Relaxed structures from a DFT study of interstitial Ag in SiO2 (P3221)

They can include metastable forms and reference structures, such as a clean host or a free molecule. Learned potentials proposed many of the starting structures, and made any amorphous part.

A periodic cell (AgO96Si48, charge -1), relaxed in HSE06:
145
Lattice="-12.2981 4.2602 0 -2.4596 -12.7805 0 7.3788 4.2602 10.8321" pbc="T T T"
Si -6.008 -10.496 0.065
Si -8.545 -6.313 0.06
O -11.961 -5.99 0.642
O -2.182 -5.983 0.624
O -9.589 -1.877 0.638
O -4.582 -10.164 0.703
O -7.086 -6.047 0.695
O -4.685 -1.722 0.658
O -12.186 2.145 0.667
O -7.07 2.519 0.667
O -9.58 1.889 1.017
O -2.344 -2.796 1.126
O -12.063 -2.596 1.116
O -7.112 -2.55 1.114
O -9.534 -6.798 1.229
O -4.624 -6.753 1.171
O -4.603 1.829 1.202
O -1.997 -10.254 1.547
Si -11.03 -6.521 1.803
Si -6.072 -6.547 1.841
Si -1.187 -6.497 1.786
Si -8.554 -2.318 1.787
Si -3.695 -2.262 1.81
Si -10.991 1.943 1.758
Si -6.07 2.031 1.83
Si -3.52 -10.521 1.884
O -1.494 0.764 2.399
O -11.542 -7.906 2.463
O -6.587 -7.928 2.488
O -9.033 -3.684 2.481
O -11.237 0.526 2.477
O -6.579 0.638 2.468
O -1.81 -7.738 2.556
O -4.315 -3.529 2.553
O -3.365 -1.069 2.826
O -0.991 -5.317 2.869
O -8.448 -1.16 2.902
O 1.298 -1.142 2.863
O -6.009 -5.453 3.025
O -10.907 -5.442 3.012
O -6.026 3.139 3.004
O -3.798 -9.506 3.135
Si -2.45 0.079 3.49
Si -9.982 -4.297 3.634
Si -0.008 -4.266 3.564
Si -7.528 -0.035 3.589
Si -10.054 4.232 3.563
Si -7.521 -8.529 3.658
Si -2.699 -8.46 3.678
Si -5.162 -4.267 3.696
O -0.885 -3.022 4.075
O -3.447 1.163 4.131
O -8.506 1.068 4.234
O -8.411 -7.372 4.332
O -10.911 -3.135 4.255
O 1.306 1.072 4.27
O -3.577 -7.336 4.421
O -6.169 -3.212 4.364
O -1.687 -9.156 4.731
O -1.539 -0.552 4.661
O -9.137 3.554 4.711
O -9.048 -4.879 4.814
O 0.791 -4.913 4.804
O -4.147 -4.828 4.812
O -6.615 -0.673 4.754
O -4.155 3.595 4.819
Si -1.044 -1.953 5.269
Si 1.31 -6.301 5.434
Si -8.567 2.208 5.374
Si -3.61 2.181 5.361
Si 1.28 2.245 5.372
Si -8.512 -6.242 5.476
Si -3.617 -6.175 5.517
Si -6.126 -2.034 5.469
O -4.631 -1.826 6.013
O 0.362 -1.732 6.019
O 2.76 2.447 5.98
O -7.096 2.462 5.972
O -2.136 -5.943 6.104
O -9.549 -1.832 6.11
O -2.215 2.421 6.117
O -7.08 -5.965 6.151
O -2.11 -2.523 6.308
O -4.67 1.534 6.39
O 0.295 -6.795 6.581
O 2.769 -2.534 6.578
O 0.303 1.822 6.583
O -7.079 6.053 6.624
O -4.604 -6.649 6.695
O -7.101 -2.467 6.667
Si -3.511 -2.322 7.072
Si -6.076 1.887 7.088
Si -1.144 -6.51 7.236
Si 1.315 -2.256 7.207
Si -1.145 2.022 7.25
Si 3.728 2.016 7.19
Si -6.051 -6.361 7.333
Si -8.558 -2.273 7.31
O -3.85 -3.782 7.658
O -6.681 0.589 7.797
O -1.668 -7.901 7.85
O 0.751 -3.614 7.857
O 3.248 0.638 7.869
O 3.253 -7.932 7.965
O -1.529 0.651 7.977
O -4.094 5.057 8.03
O -3.313 -1.183 8.184
O -5.827 3.046 8.169
O 3.712 3.19 8.302
O -1.034 -5.435 8.426
O 3.751 -5.383 8.427
O -5.941 -5.161 8.398
O 1.381 -1.129 8.358
O -1.127 3.195 8.357
Si -4.859 -4.037 8.92
Si -0.117 -4.272 9.047
Si -2.537 -0.068 9.009
Si -7.538 -0.013 9.042
Si 2.303 0.01 9.016
Si -5.026 4.162 8.976
Si -0.166 4.303 9.01
Si 2.263 -8.589 9.054
O -5.384 -2.581 9.256
O 3.827 -3.084 9.642
O -3.554 1.018 9.634
O 1.374 1.168 9.636
O -1.049 5.487 9.631
O -1.06 -3.172 9.735
O -6.157 5.084 9.654
O 1.448 -7.449 9.826
O -3.985 -4.749 10.099
O 5.545 3.293 10.138
O -4.124 3.513 10.137
O 0.86 -4.901 10.158
O -1.673 -0.684 10.22
O -6.593 -0.583 10.172
O 3.199 -0.612 10.199
O 0.726 3.646 10.185
Ag -7.239 -4.074 10.811
Si -6.092 -2.052 10.815
Si 3.744 -1.999 10.823
Si 6.044 1.908 10.813
Si -3.652 2.123 10.801
Si 1.261 2.265 10.81
Si -1.117 6.637 10.762
